Relaxed crystal structures

CaRu2GeN (Cmcm), relaxed in r2SCAN:
{"group": "Cmcm", "cell": {"a": 3.789, "b": 11.187, "c": 7.279}, "sites": [["Ca", "4c", 0, 0.4571, 0.25], ["Ru", "8f", 0, 0.1604, 0.0517], ["Ge", "4c", 0, 0.7322, 0.25], ["N", "4a", 0, 0, 0]]}

V3SiN (Cmcm), relaxed in r2SCAN:
{"group": "Cmcm", "cell": {"a": 3.006, "b": 9.785, "c": 7.646}, "sites": [["V", "4c", 0, 0.953, 0.25], ["V", "8f", 0, 0.6327, 0.0455], ["Si", "4c", 0, 0.2539, 0.25], ["N", "4a", 0, 0, 0]]}

Nb2VSiN (Cmcm), relaxed in r2SCAN:
{"group": "Cmcm", "cell": {"a": 3.218, "b": 10.58, "c": 7.804}, "sites": [["V", "4c", 0, 0.944, 0.25], ["Nb", "8f", 0, 0.632, 0.0542], ["Si", "4c", 0, 0.2674, 0.25], ["N", "4a", 0, 0, 0]]}

Nb2MoGaN (Cmcm), relaxed in r2SCAN:
{"group": "Cmcm", "cell": {"a": 3.193, "b": 10.636, "c": 8.338}, "sites": [["Mo", "4c", 0, 0.9628, 0.25], ["Nb", "8f", 0, 0.6301, 0.0479], ["Ga", "4c", 0, 0.2629, 0.25], ["N", "4a", 0, 0, 0]]}

LaRu2SiN (Cmcm), relaxed in PBEsol:
{"group": "Cmcm", "cell": {"a": 3.846, "b": 11.235, "c": 7.097}, "sites": [["La", "4c", 0, 0.4506, 0.25], ["Ru", "8f", 0, 0.1642, 0.0554], ["Si", "4c", 0, 0.7276, 0.25], ["N", "4a", 0, 0, 0]]}

V3AsN (Cmcm), relaxed in PBEsol:
{"group": "Cmcm", "cell": {"a": 3.067, "b": 10.047, "c": 7.513}, "sites": [["V", "4c", 0, 0.9603, 0.25], ["V", "8f", 0, 0.6247, 0.0483], ["As", "4c", 0, 0.2586, 0.25], ["N", "4a", 0, 0, 0]]}
